Relaxed structures from a DFT study of Ti on Si's site at the C core of the Frank partial of vacancy type in SiC (P63mc)

They can include metastable forms and reference structures, such as a clean host or a free molecule. Learned potentials proposed many of the starting structures, and made any amorphous part.

The defect in the dipole's cell (C360Si359Ti, charge +2), relaxed in r2SCAN:
720
Lattice="15.9459 -19.0004 0.0069 16.0182 19.0004 0.1043 0 0 12.3107" pbc="T T T"
C 17.712 -11.623 0.039
C 15.939 -9.071 0.035
C 14.209 -6.495 0.035
C 5.349 4.942 0.048
Si 21.257 -10.86 0.064
C 21.254 -8.98 0.063
Si 19.474 -8.422 0.056
Si 24.801 -8.032 0.07
C 19.487 -6.538 0.07
Si 15.993 -5.932 0.057
Si 21.242 -5.858 0.076
C 16.045 -4.061 0.084
C 21.26 -3.994 0.092
Si 12.571 -3.354 0.07
Si 17.808 -3.436 0.097
C 17.883 -1.563 0.132
C 12.7 -1.523 0.141
Si 16.147 -0.937 0.131
Si 21.363 -0.91 0.144
C 8.969 2.874 0.116
Si 5.353 3.014 0.053
C 14.284 3.405 0.132
C 19.485 3.423 0.144
Si 10.731 3.755 0.129
Si 21.242 3.99 0.141
Si 16.028 4.057 0.132
C 10.682 5.605 0.106
Si 7.103 5.777 0.083
C 16.003 5.929 0.113
C 21.269 5.85 0.104
Si 12.457 6.379 0.108
Si 17.767 6.572 0.109
C 7.122 7.672 0.073
C 12.467 8.254 0.092
C 17.766 8.465 0.089
Si 10.661 8.689 0.086
Si 15.99 9.079 0.089
C 10.665 10.567 0.069
Si 10.993 -0.894 0.168
C 11.028 0.9 0.218
C 16.12 0.928 0.157
Si 14.388 1.547 0.156
Si 19.537 1.553 0.205
C 21.272 0.918 0.293
Si 9.227 1.04 0.258
Ti 6.384 0.309 1.152
Si 7.985 -5.264 1.437
C 8.02 -3.362 1.352
C 25.255 0.463 1.354
C 16.762 -16.743 1.521
C 13.225 -14.037 1.521
Si 15.02 -13.483 1.541
C 9.727 -11.106 1.52
Si 13.283 -10.828 1.543
C 7.946 -8.4 1.494
Si 11.522 -8.165 1.53
C 11.537 -6.283 1.534
C 6.174 -5.683 1.483
C 2.627 -2.907 1.474
Si 4.454 -2.308 1.462
Si 24.23 -1.101 1.542
C 4.423 -0.377 1.474
Si 0.754 0.333 1.492
Si 27.178 0.532 1.497
Si 2.632 2.903 1.537
C 18.602 -14.179 1.565
Si 20.379 -13.469 1.594
C 15.039 -11.567 1.558
C 20.392 -11.556 1.6
Si 18.598 -10.976 1.583
C 18.599 -9.083 1.59
C 13.271 -8.937 1.552
C 23.926 -8.739 1.609
Si 16.831 -8.451 1.579
Si 22.121 -8.293 1.605
C 16.852 -6.565 1.595
C 22.123 -6.428 1.613
Si 18.618 -5.931 1.61
Si 13.356 -5.847 1.572
Si 23.87 -5.704 1.605
C 18.656 -4.06 1.632
C 13.419 -3.996 1.603
C 23.849 -3.885 1.601
Si 15.203 -3.425 1.625
Si 20.405 -3.4 1.637
Si 9.839 -3.064 1.563
Si 25.502 -2.972 1.598
C 29.11 -2.933 1.581
C 30.875 -0.303 1.578
C 6.341 2.448 1.568
C 27.356 2.52 1.58
Si 29.174 3.028 1.602
Si 8.018 3.36 1.637
Si 23.869 3.798 1.58
C 8.031 5.247 1.628
C 23.925 5.644 1.592
C 13.366 5.839 1.65
Si 25.747 5.997 1.609
Si 9.775 6.114 1.641
Si 15.124 6.538 1.649
Si 20.41 6.507 1.641
C 9.797 7.989 1.627
Si 7.981 8.389 1.614
C 15.122 8.423 1.632
C 20.414 8.39 1.621
Si 23.99 8.71 1.607
Si 13.33 8.945 1.628
Si 18.654 9.077 1.625
C 13.321 10.842 1.611
C 18.643 10.977 1.61
Si 11.513 11.303 1.607
Si 22.204 11.402 1.604
Si 16.858 11.633 1.609
C 11.499 13.216 1.596
C 16.844 13.555 1.595
Si 13.219 14.09 1.59
Si 18.639 14.17 1.591
Si 14.967 16.757 1.579
C 15.294 -1.559 1.664
C 20.497 -1.54 1.676
C 9.964 -1.22 1.727
Si 13.575 -0.925 1.671
Si 18.741 -0.935 1.677
C 13.571 0.918 1.699
C 18.692 0.929 1.731
Si 11.843 1.505 1.725
Si 16.958 1.562 1.701
C 11.671 3.315 1.671
C 16.887 3.438 1.675
C 22.084 3.36 1.685
Si 13.41 3.992 1.669
Si 18.636 4.056 1.678
C 18.634 5.932 1.652
Si 22.163 1.516 1.872
C 8.728 -0.212 1.974
C 7.418 -0.757 2.457
Si 24.473 1.275 2.838
Si 7.21 -2.618 2.874
C 14.029 -16.689 3.036
Si 8.856 -7.879 3.03
C 8.854 -5.984 2.995
Si 5.318 -4.966 3.021
C 5.361 -3.01 2.996
C 1.701 -0.314 3.025
Si 3.535 0.321 3.009
Si 15.855 -16.089 3.059
C 15.903 -14.165 3.08
Si 17.696 -13.539 3.101
Si 12.373 -13.3 3.06
C 17.712 -11.625 3.117
C 12.381 -11.388 3.078
Si 15.937 -10.964 3.102
Si 21.259 -10.863 3.143
Si 10.635 -10.582 3.061
C 15.939 -9.072 3.112
C 21.254 -8.982 3.141
C 10.607 -8.693 3.064
Si 14.184 -8.373 3.097
Si 19.475 -8.423 3.134
Si 24.801 -8.033 3.148
C 14.209 -6.496 3.111
C 19.487 -6.539 3.147
C 24.804 -6.164 3.144
Si 15.994 -5.932 3.134
Si 10.683 -5.608 3.069
Si 26.525 -5.264 3.141
C 10.742 -3.742 3.096
Si 12.58 -3.36 3.142
Si 22.997 -3.311 3.138
C 26.497 -3.336 3.135
Si 28.158 -2.331 3.115
C 23.158 -1.416 3.112
C 28.053 -0.269 3.062
Si 29.946 0.358 3.109
C 3.573 2.258 3.067
Si 5.37 2.983 3.081
C 24.689 3.093 3.1
Si 26.534 3.323 3.126
C 5.359 4.921 3.129
C 26.594 5.244 3.146
Si 23.068 6.324 3.141
C 23.072 8.198 3.145
C 10.665 10.567 3.148
C 21.305 10.842 3.146
Si 14.177 11.555 3.147
Si 19.539 11.582 3.147
C 14.151 13.496 3.132
C 19.534 13.506 3.132
Si 15.932 14.19 3.131
C 15.906 16.121 3.12
Si 17.726 16.755 3.118
Si 21.242 -5.857 3.154
C 16.046 -4.062 3.161
C 21.259 -3.994 3.17
Si 17.809 -3.436 3.174
C 17.885 -1.564 3.209
C 12.726 -1.531 3.207
Si 11.033 -0.9 3.227
Si 16.15 -0.938 3.207
Si 21.362 -0.91 3.222
C 16.126 0.927 3.238
Si 14.396 1.547 3.235
C 8.978 2.865 3.188
C 14.286 3.405 3.212
C 19.484 3.422 3.222
Si 10.738 3.757 3.204
Si 21.242 3.989 3.219
Si 16.029 4.057 3.211
C 10.684 5.606 3.184
Si 7.106 5.772 3.158
C 16.004 5.929 3.191
C 21.268 5.85 3.182
Si 12.458 6.38 3.186
Si 17.767 6.572 3.188
C 7.123 7.669 3.154
C 12.467 8.254 3.171
C 17.766 8.465 3.168
Si 10.661 8.689 3.164
Si 21.319 8.949 3.156
Si 15.991 9.08 3.168
C 15.976 10.983 3.152
C 11.06 0.896 3.268
Si 9.273 1.044 3.35
Si 19.536 1.552 3.283
C 21.271 0.918 3.371
C 8.05 -3.408 4.434
C 25.255 0.463 4.431
Si 7.998 -5.292 4.52
Si 4.471 -2.304 4.533
Si 6.212 0.391 4.466
C 16.771 -16.744 4.596
C 18.606 -14.185 4.64
C 13.225 -14.037 4.598
Si 15.02 -13.483 4.617
C 15.039 -11.568 4.635
C 9.728 -11.106 4.598
Si 13.283 -10.828 4.621
C 13.272 -8.938 4.63
C 7.948 -8.401 4.573
Si 11.523 -8.168 4.608
C 11.54 -6.287 4.612
Si 13.358 -5.849 4.649
C 6.179 -5.686 4.562
Si 9.866 -3.077 4.632
C 2.642 -2.889 4.552
Si 24.23 -1.101 4.62
C 4.472 -0.334 4.554
Si 0.774 0.334 4.563
Si 27.178 0.532 4.574
C 6.318 2.34 4.631
Si 2.643 2.897 4.606
Si 20.385 -13.483 4.667
C 20.394 -11.565 4.678
Si 18.6 -10.98 4.66
C 18.6 -9.086 4.667
C 23.927 -8.741 4.687
Si 16.832 -8.453 4.657
Si 22.121 -8.293 4.683
C 16.852 -6.565 4.673
C 22.123 -6.429 4.691
Si 18.618 -5.932 4.688
Si 23.87 -5.704 4.683
C 18.655 -4.06 4.71
C 13.422 -3.998 4.68
C 23.849 -3.885 4.679
Si 15.206 -3.426 4.702
Si 20.405 -3.4 4.715
Si 25.501 -2.972 4.676
C 29.113 -2.931 4.659
C 15.301 -1.56 4.742
Si 13.584 -0.929 4.748
C 30.887 -0.302 4.654
C 27.357 2.521 4.657
Si 29.175 3.028 4.679
Si 8.026 3.324 4.71
Si 23.869 3.798 4.658
Si 13.409 3.989 4.748
C 8.02 5.22 4.704
C 23.925 5.644 4.67
C 13.365 5.837 4.728
C 18.634 5.932 4.73
Si 25.747 5.997 4.687
Si 9.773 6.105 4.717
Si 15.123 6.537 4.727
Si 20.41 6.507 4.719
C 9.795 7.982 4.705
Si 7.981 8.386 4.692
C 15.121 8.422 4.71
C 20.414 8.39 4.7
Si 23.991 8.709 4.685
Si 13.329 8.944 4.707
Si 18.654 9.077 4.704
C 13.321 10.843 4.69
C 18.644 10.979 4.69
Si 11.513 11.303 4.685
Si 22.205 11.399 4.683
Si 16.861 11.636 4.688
C 11.5 13.217 4.674
C 16.849 13.561 4.673
Si 13.221 14.091 4.668
Si 18.646 14.177 4.669
Si 14.972 16.759 4.656
C 20.496 -1.54 4.754
C 10.037 -1.235 4.787
Si 18.74 -0.935 4.756
C 13.571 0.915 4.778
C 18.692 0.928 4.811
Si 11.842 1.499 4.797
Si 16.958 1.562 4.781
C 11.669 3.31 4.751
C 16.887 3.437 4.754
C 22.084 3.36 4.763
Si 18.636 4.056 4.756
C 8.858 -0.206 4.895
Si 22.162 1.516 4.95
C 7.53 -0.683 5.183
Si 7.236 -2.579 5.893
Si 24.473 1.275 5.916
C 14.03 -16.689 6.111
Si 15.856 -16.088 6.132
Si 12.374 -13.301 6.138
Si 10.636 -10.583 6.14
C 10.608 -8.693 6.143
Si 8.858 -7.883 6.111
C 8.859 -5.99 6.079
Si 10.687 -5.613 6.148
Si 5.331 -4.951 6.097
C 5.384 -2.97 6.067
C 1.716 -0.313 6.104
C 28.054 -0.269 6.137
Si 3.546 0.335 6.122
C 15.903 -14.166 6.155
Si 17.696 -13.541 6.176
C 17.712 -11.626 6.193
C 12.381 -11.389 6.156
Si 15.937 -10.965 6.179
Si 21.26 -10.865 6.217
C 15.939 -9.072 6.19
C 21.255 -8.984 6.218
Si 14.184 -8.373 6.176
Si 19.475 -8.424 6.211
Si 24.801 -8.033 6.225
C 14.208 -6.495 6.191
C 19.487 -6.539 6.225
C 24.805 -6.165 6.221
Si 15.993 -5.932 6.213
Si 21.242 -5.858 6.231
Si 26.525 -5.264 6.218
C 16.044 -4.062 6.241
C 21.259 -3.994 6.247
C 10.75 -3.748 6.175
Si 12.587 -3.364 6.221
Si 22.996 -3.311 6.216
C 26.497 -3.336 6.212
Si 28.158 -2.331 6.191
C 23.158 -1.416 6.19
Si 29.946 0.359 6.181
C 3.57 2.258 6.153
Si 5.362 2.952 6.189
C 24.689 3.093 6.177
Si 26.535 3.323 6.203
C 5.367 4.895 6.2
C 26.594 5.244 6.224
Si 7.107 5.761 6.235
Si 23.068 6.324 6.219
C 7.124 7.66 6.229
C 23.073 8.198 6.223
C 12.466 8.251 6.248
C 17.766 8.465 6.246
Si 10.66 8.686 6.241
Si 21.319 8.95 6.235
Si 15.991 9.08 6.245
C 10.665 10.565 6.225
C 21.306 10.844 6.225
C 15.977 10.984 6.229
Si 14.177 11.555 6.225
Si 19.544 11.588 6.225
C 14.153 13.497 6.21
C 19.544 13.519 6.21
Si 15.934 14.192 6.209
C 15.911 16.124 6.197
Si 17.732 16.759 6.198
Si 17.808 -3.437 6.253
C 17.883 -1.564 6.289
C 12.743 -1.536 6.288
Si 11.057 -0.908 6.307
Si 16.148 -0.939 6.289
Si 21.362 -0.91 6.3
C 11.044 0.888 6.341
C 16.121 0.927 6.318
Si 14.389 1.545 6.317
C 8.956 2.842 6.272
C 14.284 3.403 6.291
C 19.485 3.422 6.3
Si 10.73 3.748 6.283
Si 21.242 3.99 6.297
Si 16.028 4.056 6.289
C 10.678 5.598 6.262
C 16.003 5.928 6.269
C 21.268 5.85 6.26
Si 12.456 6.376 6.264
Si 17.766 6.572 6.266
C 21.271 0.918 6.449
Si 9.249 1.014 6.404
Si 19.536 1.552 6.362
C 8.049 -3.367 7.498
C 25.256 0.463 7.508
C 6.181 -5.675 7.639
Si 7.996 -5.273 7.589
C 2.644 -2.886 7.63
Si 4.473 -2.287 7.623
Si 0.756 0.334 7.636
C 16.765 -16.743 7.672
C 18.603 -14.182 7.716
C 13.225 -14.037 7.675
Si 15.02 -13.484 7.694
Si 20.382 -13.481 7.739
C 15.039 -11.568 7.713
C 20.394 -11.565 7.749
C 9.727 -11.106 7.676
Si 18.599 -10.98 7.736
Si 13.283 -10.828 7.699
C 18.6 -9.086 7.745
C 13.272 -8.937 7.708
Si 16.832 -8.453 7.735
C 7.948 -8.4 7.652
Si 11.523 -8.166 7.688
C 11.538 -6.285 7.695
Si 13.357 -5.848 7.73
Si 9.873 -3.081 7.71
C 29.111 -2.932 7.735
Si 24.23 -1.101 7.697
C 4.439 -0.33 7.686
C 30.878 -0.302 7.725
Si 27.179 0.532 7.65
C 27.357 2.52 7.734
Si 2.632 2.902 7.69
Si 23.87 3.798 7.736
C 23.926 5.644 7.747
Si 13.22 14.09 7.745
Si 18.648 14.181 7.748
Si 14.968 16.757 7.732
C 23.927 -8.742 7.763
Si 22.121 -8.294 7.76
C 16.852 -6.565 7.751
C 22.123 -6.429 7.768
Si 18.618 -5.932 7.765
Si 23.871 -5.704 7.76
C 18.655 -4.06 7.788
C 13.42 -3.997 7.765
C 23.849 -3.885 7.756
Si 15.203 -3.425 7.783
Si 20.405 -3.4 7.793
Si 25.501 -2.972 7.753
C 15.296 -1.559 7.826
C 20.496 -1.54 7.832
Si 13.577 -0.93 7.835
Si 18.739 -0.935 7.834
C 6.298 2.382 7.757
Si 29.176 3.028 7.756
Si 8.014 3.324 7.804
C 11.661 3.305 7.829
C 16.887 3.437 7.831
C 22.084 3.36 7.84
Si 13.404 3.986 7.826
Si 18.636 4.056 7.834
C 8.018 5.219 7.784
C 13.362 5.835 7.806
C 18.634 5.932 7.807
Si 25.747 5.997 7.765
Si 9.771 6.103 7.796
Si 15.122 6.536 7.804
Si 20.41 6.507 7.797
C 9.795 7.981 7.782
Si 7.981 8.385 7.768
C 15.12 8.422 7.787
C 20.414 8.39 7.778
Si 23.991 8.71 7.764
Si 13.328 8.943 7.784
Si 18.654 9.079 7.781
C 13.32 10.842 7.766
C 18.645 10.982 7.767
Si 11.513 11.302 7.761
Si 22.207 11.405 7.76
Si 16.861 11.637 7.765
C 11.5 13.216 7.751
C 16.851 13.562 7.75
C 10.041 -1.244 7.856
C 8.835 -0.266 7.897
C 13.554 0.914 7.858
C 18.691 0.929 7.889
Si 11.818 1.493 7.88
Si 16.957 1.562 7.86
Si 22.163 1.516 8.027
Si 6.108 0.483 8.136
C 7.541 -0.71 8.262
Si 7.236 -2.577 8.994
Si 24.474 1.275 8.993
C 5.38 -2.969 9.148
C 14.028 -16.689 9.19
Si 15.853 -16.089 9.212
C 15.903 -14.166 9.233
Si 12.374 -13.3 9.215
C 12.381 -11.388 9.233
Si 10.635 -10.581 9.218
C 10.606 -8.69 9.221
Si 8.855 -7.873 9.188
C 8.851 -5.972 9.156
Si 10.682 -5.604 9.231
Si 5.329 -4.947 9.177
C 1.658 -0.316 9.181
C 28.052 -0.27 9.214
Si 3.452 0.325 9.211
C 3.55 2.265 9.236
Si 17.695 -13.539 9.255
C 17.713 -11.624 9.27
Si 15.937 -10.964 9.257
Si 21.258 -10.863 9.294
C 15.939 -9.071 9.268
C 21.254 -8.983 9.294
Si 14.184 -8.372 9.254
Si 19.474 -8.423 9.289
Si 24.801 -8.033 9.302
C 14.208 -6.495 9.27
C 19.487 -6.539 9.303
C 24.804 -6.165 9.298
Si 15.993 -5.932 9.291
Si 21.242 -5.858 9.308
Si 26.525 -5.264 9.296
C 16.044 -4.061 9.32
C 21.259 -3.994 9.325
C 10.739 -3.738 9.264
Si 12.577 -3.359 9.304
Si 17.807 -3.436 9.332
Si 22.997 -3.311 9.293
C 26.496 -3.336 9.29
Si 28.157 -2.332 9.269
C 23.159 -1.416 9.267
Si 29.943 0.358 9.26
Si 5.335 3.021 9.287
C 24.69 3.093 9.255
Si 26.535 3.323 9.28
C 5.351 4.934 9.284
C 26.594 5.244 9.302
C 10.676 5.598 9.34
Si 7.104 5.771 9.314
C 16.003 5.928 9.346
C 21.269 5.85 9.338
Si 23.068 6.324 9.297
Si 12.454 6.376 9.341
Si 17.766 6.572 9.342
C 7.123 7.666 9.306
C 23.072 8.198 9.301
C 12.465 8.251 9.326
C 17.765 8.465 9.323
Si 10.659 8.687 9.319
Si 21.319 8.952 9.312
Si 15.99 9.08 9.322
C 10.664 10.565 9.302
C 21.307 10.846 9.301
C 15.976 10.984 9.306
Si 14.176 11.554 9.302
Si 19.543 11.589 9.302
C 14.151 13.495 9.287
C 19.543 13.519 9.288
Si 15.93 14.189 9.286
C 15.902 16.119 9.273
Si 17.717 16.754 9.275
C 17.881 -1.563 9.368
C 12.716 -1.529 9.373
Si 11.016 -0.909 9.404
Si 16.145 -0.938 9.369
Si 21.363 -0.91 9.377
C 11.003 0.886 9.425
C 16.116 0.928 9.395
Si 14.383 1.545 9.393
Si 19.537 1.553 9.438
C 8.949 2.842 9.351
C 14.283 3.403 9.367
C 19.485 3.422 9.377
Si 10.725 3.746 9.362
Si 21.242 3.99 9.374
Si 16.027 4.056 9.366
C 21.272 0.918 9.526
Si 9.202 1.012 9.548
C 8.028 -3.352 10.592
Si 6.097 0.427 10.575
C 25.256 0.463 10.586
C 7.947 -8.397 10.728
C 6.177 -5.677 10.717
Si 7.988 -5.26 10.676
C 2.628 -2.894 10.705
Si 4.449 -2.291 10.701
C 4.36 -0.336 10.738
Si 0.742 0.333 10.725
Si 27.178 0.532 10.729
C 16.759 -16.743 10.754
C 18.6 -14.178 10.798
C 13.225 -14.038 10.753
Si 15.02 -13.483 10.773
Si 20.374 -13.462 10.826
C 15.039 -11.567 10.791
C 20.39 -11.552 10.83
C 9.727 -11.105 10.753
Si 18.596 -10.974 10.815
Si 13.283 -10.827 10.776
C 18.598 -9.082 10.823
C 13.271 -8.936 10.786
C 23.927 -8.739 10.841
Si 16.831 -8.451 10.813
Si 22.12 -8.293 10.837
Si 11.522 -8.164 10.766
C 16.852 -6.564 10.829
C 22.123 -6.429 10.845
C 11.536 -6.282 10.772
Si 18.618 -5.932 10.843
Si 13.355 -5.846 10.808
Si 23.87 -5.704 10.838
C 13.416 -3.994 10.843
C 23.849 -3.885 10.833
Si 9.843 -3.05 10.796
Si 25.502 -2.972 10.831
C 29.109 -2.933 10.813
Si 24.23 -1.101 10.775
C 30.869 -0.304 10.81
C 6.278 2.404 10.831
C 27.357 2.52 10.812
Si 2.627 2.904 10.778
Si 29.175 3.028 10.834
Si 23.87 3.798 10.813
C 23.926 5.644 10.825
Si 25.747 5.997 10.842
Si 7.981 8.389 10.846
Si 23.991 8.712 10.84
C 13.32 10.842 10.843
C 18.644 10.98 10.843
Si 11.513 11.303 10.839
Si 22.206 11.406 10.838
Si 16.86 11.634 10.842
C 11.499 13.216 10.828
C 16.846 13.558 10.827
Si 13.219 14.089 10.823
Si 18.642 14.176 10.825
Si 14.965 16.756 10.811
C 18.656 -4.06 10.865
Si 15.2 -3.424 10.861
Si 20.405 -3.4 10.87
C 15.288 -1.558 10.903
C 20.497 -1.54 10.909
Si 13.565 -0.929 10.914
Si 18.74 -0.935 10.911
C 13.547 0.916 10.933
Si 16.957 1.563 10.935
Si 8.002 3.333 10.883
C 11.662 3.306 10.904
C 16.888 3.438 10.908
C 22.085 3.36 10.918
Si 13.405 3.987 10.902
Si 18.636 4.056 10.911
C 8.016 5.228 10.861
C 13.363 5.835 10.883
C 18.634 5.932 10.884
Si 9.771 6.106 10.875
Si 15.122 6.536 10.881
Si 20.41 6.507 10.874
C 9.795 7.984 10.86
C 15.12 8.422 10.864
C 20.414 8.39 10.854
Si 13.329 8.944 10.861
Si 18.654 9.078 10.858
C 9.969 -1.206 10.95
C 18.692 0.929 10.965
Si 11.81 1.494 10.962
C 8.767 -0.122 11.121
Si 22.163 1.516 11.105
C 7.33 -0.597 11.577
Si 7.187 -2.521 12.067
Si 24.474 1.275 12.071
C 8.85 -5.975 12.232
C 5.355 -2.992 12.223
C 14.026 -16.69 12.269
Si 15.851 -16.088 12.293
C 15.901 -14.165 12.313
Si 17.694 -13.537 12.335
Si 12.374 -13.3 12.293
C 12.381 -11.388 12.311
Si 15.937 -10.964 12.335
Si 10.635 -10.581 12.295
C 10.605 -8.69 12.298
Si 14.183 -8.372 12.331
Si 8.854 -7.873 12.265
Si 10.678 -5.599 12.305
Si 5.321 -4.952 12.252
C 10.731 -3.729 12.336
Si 28.157 -2.332 12.348
C 23.159 -1.416 12.345
C 1.669 -0.316 12.263
C 28.05 -0.27 12.294
Si 3.488 0.321 12.287
Si 29.94 0.358 12.342
C 3.557 2.264 12.317
C 24.689 3.093 12.333
C 24.804 -6.164 12.376
Si 26.525 -5.264 12.374
Si 22.997 -3.311 12.371
C 26.496 -3.336 12.368
Si 26.535 3.323 12.359
C 26.594 5.244 12.379
Si 23.068 6.324 12.374
C 23.072 8.198 12.377
Si 21.319 8.951 12.389
C 21.305 10.844 12.378
C 15.975 10.982 12.383
Si 14.176 11.554 12.379
Si 19.541 11.585 12.379
C 14.15 13.495 12.364
C 19.536 13.511 12.365
Si 15.929 14.188 12.364
C 15.9 16.118 12.352
Si 17.717 16.753 12.356
